Relaxed structures from a DFT study of these cases:
- the A step (close-packed, with a square microfacet) on the (111) surface of CoSi2; fluorite structure, unreconstructed, terrace ending in a whole Si-Co-Si layer, one layer high, from the vicinal (335) surface with terraces 11.9 Å wide
- the (335) surface of CoSi2; fluorite structure, unreconstructed, terrace ending in a whole Si-Co-Si layer, vicinal to (111)

They can include metastable forms, forms that only their symmetry keeps from distorting, and reference structures, such as a clean host or a free molecule. Many lattices were held, and may come from another functional.

A slab (21 Co and 44 Si atoms), relaxed in PBEsol:
65
Lattice="3.7571 0 0 1.8786 12.3186 0 0 0 30.2" pbc="T T F"
Si 3.757 4.6 6.173
Si 1.879 7.73 6.882
Co 1.879 5.448 7.003
Si 1.879 3.229 7.276
Si 3.757 10.86 7.697
Co 3.757 8.608 7.801
Si 3.757 6.337 8.035
Si 3.757 1.686 8.36
Co 1.879 11.785 8.576
Si 1.879 9.465 8.832
Si 1.879 4.887 9.238
Co 1.879 2.562 9.392
Si 1.879 0.272 9.652
Si 3.757 8.031 10.027
Co 3.757 5.724 10.245
Si 3.757 3.427 10.418
Si 1.879 11.179 10.816
Co 1.879 8.889 11.06
Si 1.879 6.602 11.265
Si 1.879 1.987 11.636
Co 3.757 12.014 11.865
Si 3.757 9.729 12.079
Si 3.757 5.153 12.467
Co 3.757 2.85 12.639
Si 3.757 0.557 12.869
Si 1.879 8.306 13.287
Co 1.879 6.004 13.486
Si 1.879 3.715 13.656
Si 3.757 11.455 14.097
Co 3.757 9.163 14.314
Si 3.757 6.872 14.483
Si 3.757 2.29 14.883
Co 0 0 15.1
Si 1.879 10.028 15.317
Si 1.879 5.446 15.717
Co 1.879 3.155 15.886
Si 1.879 0.864 16.103
Si 3.757 8.604 16.544
Co 3.757 6.314 16.714
Si 3.757 4.013 16.913
Si 1.879 11.762 17.331
Co 1.879 9.468 17.561
Si 1.879 7.166 17.733
Si 1.879 2.589 18.121
Co 1.879 0.305 18.335
Si 3.757 10.331 18.564
Si 3.757 5.717 18.935
Co 3.757 3.43 19.14
Si 3.757 1.14 19.384
Si 1.879 8.892 19.782
Co 1.879 6.594 19.955
Si 1.879 4.288 20.173
Si 3.757 12.047 20.548
Co 3.757 9.757 20.808
Si 3.757 7.432 20.962
Si 3.757 2.853 21.368
Co 3.757 0.534 21.624
Si 1.879 10.632 21.84
Si 1.879 5.981 22.165
Co 1.879 3.711 22.399
Si 1.879 1.459 22.503
Si 3.757 9.09 22.924
Co 3.757 6.871 23.197
Si 3.757 4.589 23.318
Si 1.879 7.719 24.027

A slab (15 Co and 32 Si atoms), relaxed in PBEsol:
47
Lattice="3.7571 0 0 1.8786 12.3186 0 0 0 25.4" pbc="T T F"
Si 3.757 1.709 6.213
Si 1.879 4.831 6.941
Co 1.879 2.546 7.048
Si 1.879 0.323 7.328
Si 3.757 7.983 7.765
Co 3.757 5.727 7.855
Si 3.757 3.449 8.066
Si 1.879 11.138 8.407
Co 1.879 8.91 8.638
Si 1.879 6.593 8.862
Si 1.879 2.001 9.282
Co 3.757 12.007 9.463
Si 3.757 9.728 9.694
Si 3.757 5.144 10.07
Co 3.757 2.846 10.279
Si 3.757 0.556 10.471
Si 1.879 8.305 10.875
Co 1.879 6.014 11.085
Si 1.879 3.734 11.273
Si 3.757 11.441 11.702
Co 3.757 9.153 11.904
Si 3.757 6.874 12.081
Si 3.757 2.293 12.504
Co 0 0 12.7
Si 1.879 10.025 12.896
Si 1.879 5.445 13.319
Co 1.879 3.166 13.496
Si 1.879 0.877 13.698
Si 3.757 8.585 14.127
Co 3.757 6.305 14.315
Si 3.757 4.014 14.525
Si 1.879 11.762 14.929
Co 1.879 9.473 15.121
Si 1.879 7.175 15.33
Si 1.879 2.591 15.706
Co 1.879 0.311 15.937
Si 3.757 10.318 16.118
Si 3.757 5.725 16.538
Co 3.757 3.409 16.762
Si 3.757 1.181 16.993
Si 1.879 8.87 17.334
Co 1.879 6.591 17.545
Si 1.879 4.336 17.635
Si 3.757 11.995 18.072
Co 3.757 9.772 18.352
Si 3.757 7.487 18.459
Si 1.879 10.609 19.187

A slab (22 Co and 44 Si atoms), relaxed in PBEsol:
66
Lattice="3.7571 0 0 1.8786 12.3186 0 0 0 29.4" pbc="T T F"
Co 2.818 3.879 6.238
Si 2.818 6.168 6.186
Si 2.818 1.652 6.47
Si 4.696 9.293 6.921
Co 4.696 7.032 7.015
Si 0.939 4.702 7.216
Si 0.939 0.171 7.548
Co 2.818 10.239 7.78
Si 2.818 7.922 8.025
Si 2.818 3.317 8.429
Co 2.818 1.024 8.627
Si 4.696 11.059 8.838
Si 4.696 6.441 9.222
Co 0.939 4.153 9.451
Si 0.939 1.851 9.667
Si 2.818 9.62 10.013
Co 2.818 7.321 10.237
Si 2.818 5.03 10.452
Si 2.818 0.436 10.859
Co 4.696 10.454 11.043
Si 4.696 8.171 11.26
Si 0.939 3.576 11.678
Co 0.939 1.282 11.888
Si 2.818 11.313 12.064
Si 2.818 6.741 12.47
Co 2.818 4.445 12.677
Si 2.818 2.148 12.883
Si 4.696 9.888 13.275
Co 4.696 7.596 13.487
Si 0.939 5.305 13.683
Si 0.939 0.714 14.11
Co 2.818 10.738 14.29
Si 2.818 8.451 14.491
Si 2.818 3.867 14.909
Co 2.818 1.58 15.11
Si 4.696 11.605 15.29
Si 4.696 7.013 15.717
Co 0.939 4.722 15.913
Si 0.939 2.431 16.125
Si 2.818 10.17 16.517
Co 2.818 7.874 16.723
Si 2.818 5.578 16.93
Si 2.818 1.006 17.336
Co 4.696 11.037 17.512
Si 4.696 8.743 17.722
Si 0.939 4.147 18.14
Co 0.939 1.864 18.357
Si 2.818 11.883 18.541
Si 2.818 7.289 18.948
Co 2.818 4.998 19.163
Si 2.818 2.699 19.387
Si 4.696 10.468 19.733
Co 4.696 8.166 19.949
Si 0.939 5.877 20.178
Si 0.939 1.26 20.562
Co 2.818 11.295 20.773
Si 2.818 9.002 20.971
Si 2.818 4.397 21.375
Co 2.818 2.08 21.62
Si 4.696 12.148 21.852
Si 4.696 7.616 22.184
Co 0.939 5.287 22.385
Si 0.939 3.026 22.479
Si 2.818 10.667 22.93
Si 2.818 6.15 23.214
Co 2.818 8.44 23.162

A slab (16 Co and 32 Si atoms), relaxed in PBEsol:
48
Lattice="3.7571 0 0 1.8786 12.3186 0 0 0 24.6" pbc="T T F"
Si 2.818 3.285 6.228
Co 2.818 0.99 6.274
Si 4.696 11.076 6.514
Si 4.696 6.412 6.964
Co 0.939 4.153 7.055
Si 0.939 1.824 7.237
Si 2.818 9.614 7.578
Co 2.818 7.361 7.823
Si 2.818 5.047 8.058
Si 2.818 0.432 8.46
Co 4.696 10.458 8.677
Si 4.696 8.181 8.873
Si 0.939 3.559 9.258
Co 0.939 1.269 9.471
Si 2.818 11.292 9.694
Si 2.818 6.741 10.057
Co 2.818 4.446 10.269
Si 2.818 2.163 10.455
Si 4.696 9.877 10.906
Co 4.696 7.583 11.08
Si 0.939 5.303 11.284
Si 0.939 0.703 11.701
Co 2.818 10.736 11.925
Si 2.818 8.446 12.097
Si 2.818 3.873 12.503
Co 2.818 1.583 12.675
Si 4.696 11.615 12.899
Si 4.696 7.016 13.316
Co 0.939 4.736 13.52
Si 0.939 2.442 13.694
Si 2.818 10.156 14.145
Co 2.818 7.872 14.331
Si 2.818 5.577 14.543
Si 2.818 1.027 14.906
Co 4.696 11.049 15.129
Si 4.696 8.76 15.342
Si 0.939 4.137 15.727
Co 0.939 1.86 15.923
Si 2.818 11.887 16.14
Si 2.818 7.271 16.542
Co 2.818 4.957 16.777
Si 2.818 2.705 17.022
Si 4.696 10.494 17.363
Co 4.696 8.166 17.545
Si 0.939 5.907 17.636
Si 0.939 1.243 18.086
Co 2.818 11.329 18.326
Si 2.818 9.034 18.372

A slab (22 Co and 42 Si atoms), relaxed in PBEsol:
64
Lattice="3.7571 0 0 1.8786 12.3186 0 0 0 29.4" pbc="T T F"
Si 2.818 6.042 6.23
Co 2.818 3.81 6.375
Si 4.696 9.287 6.9
Co 4.696 6.993 7.029
Si 0.939 4.69 7.251
Si 0.939 0.14 7.669
Co 2.818 10.193 7.789
Si 2.818 7.905 8.017
Si 2.818 3.282 8.512
Co 2.818 1.031 8.563
Si 4.696 11.046 8.815
Si 4.696 6.446 9.243
Co 0.939 4.166 9.498
Si 0.939 1.859 9.635
Si 2.818 9.623 10.015
Co 2.818 7.322 10.237
Si 2.818 5.035 10.474
Si 2.818 0.448 10.807
Co 4.696 10.476 11.047
Si 4.696 8.19 11.253
Si 0.939 3.574 11.708
Co 0.939 1.28 11.857
Si 2.818 11.316 12.063
Si 2.818 6.738 12.473
Co 2.818 4.441 12.694
Si 2.818 2.136 12.872
Si 4.696 9.893 13.278
Co 4.696 7.596 13.476
Si 0.939 5.305 13.696
Si 0.939 0.715 14.095
Co 2.818 10.741 14.296
Si 2.818 8.453 14.481
Si 2.818 3.865 14.919
Co 2.818 1.578 15.104
Si 4.696 11.604 15.305
Si 4.696 7.013 15.704
Co 0.939 4.722 15.924
Si 0.939 2.426 16.122
Si 2.818 10.183 16.528
Co 2.818 7.877 16.706
Si 2.818 5.581 16.927
Si 2.818 1.003 17.337
Co 4.696 11.038 17.543
Si 4.696 8.745 17.692
Si 0.939 4.129 18.147
Co 0.939 1.842 18.353
Si 2.818 11.871 18.593
Si 2.818 7.284 18.926
Co 2.818 4.996 19.163
Si 2.818 2.695 19.385
Si 4.696 10.46 19.765
Co 4.696 8.152 19.902
Si 0.939 5.872 20.157
Si 0.939 1.272 20.585
Co 2.818 11.288 20.837
Si 2.818 9.036 20.888
Si 2.818 4.414 21.383
Co 2.818 2.125 21.611
Si 4.696 12.179 21.731
Si 4.696 7.629 22.149
Co 0.939 5.326 22.371
Si 0.939 3.031 22.5
Co 2.818 8.509 23.025
Si 2.818 6.277 23.17

A slab (16 Co and 30 Si atoms), relaxed in PBEsol:
46
Lattice="3.7571 0 0 1.8786 12.3186 0 0 0 24.6" pbc="T T F"
Si 2.818 3.156 6.27
Co 2.818 0.926 6.402
Si 4.696 6.388 6.963
Co 0.939 4.101 7.079
Si 0.939 1.799 7.285
Si 2.818 9.555 7.714
Co 2.818 7.292 7.85
Si 2.818 5.007 8.062
Si 2.818 0.391 8.539
Co 4.696 10.454 8.594
Si 4.696 8.157 8.85
Si 0.939 3.553 9.292
Co 0.939 1.273 9.529
Si 2.818 11.296 9.647
Si 2.818 6.725 10.072
Co 2.818 4.428 10.286
Si 2.818 2.145 10.502
Si 4.696 9.882 10.84
Co 4.696 7.592 11.085
Si 0.939 5.308 11.28
Si 0.939 0.714 11.747
Co 2.818 10.736 11.867
Si 2.818 8.457 12.071
Si 2.818 3.861 12.529
Co 2.818 1.583 12.733
Si 4.696 11.605 12.853
Si 4.696 7.011 13.32
Co 0.939 4.726 13.515
Si 0.939 2.436 13.76
Si 2.818 10.173 14.098
Co 2.818 7.891 14.314
Si 2.818 5.593 14.528
Si 2.818 1.022 14.953
Co 4.696 11.046 15.071
Si 4.696 8.766 15.308
Si 0.939 4.161 15.75
Co 0.939 1.865 16.006
Si 2.818 11.928 16.061
Si 2.818 7.311 16.538
Co 2.818 5.026 16.75
Si 2.818 2.763 16.886
Si 4.696 10.519 17.315
Co 4.696 8.217 17.521
Si 0.939 5.931 17.637
Co 2.818 11.393 18.198
Si 2.818 9.162 18.33
